Relaxed surfaces of ScSbO4 (Cmmm)

Miller indices refer to the conventional cell with roughly a = 6.9 Å, b = 6.6 Å, c = 3.1 Å. A slab's termination, or an adsorbate's site, needn't be the most stable one. Unless it was free, the lattice is the bulk crystal's, which may come from another functional.

A (100) slab (20 O, 5 Sb and 5 Sc atoms), relaxed in r2SCAN:
30
Lattice="3.1357 0 0 0 6.5978 0 0 0 31.235" pbc="T T F"
O 0 0 7.41
Sb 1.568 0 8.61
O 1.568 1.987 8.665
O 1.568 4.61 8.665
Sc 0 3.299 8.883
O 0 0 9.991
O 0 3.299 10.924
Sc 0 0 12.111
O 1.568 1.362 12.179
Sb 1.568 3.299 12.223
O 1.568 5.235 12.179
O 0 3.299 13.483
O 0 0 14.322
Sb 1.568 0 15.617
O 1.568 1.952 15.617
Sc 0 3.299 15.617
O 1.568 4.646 15.617
O 0 0 16.913
O 0 3.299 17.752
Sb 1.568 3.299 19.012
Sc 0 0 19.124
O 1.568 1.362 19.056
O 1.568 5.235 19.056
O 0 3.299 20.311
O 0 0 21.244
Sc 0 3.299 22.352
Sb 1.568 0 22.625
O 1.568 1.987 22.57
O 1.568 4.61 22.57
O 0 0 23.825
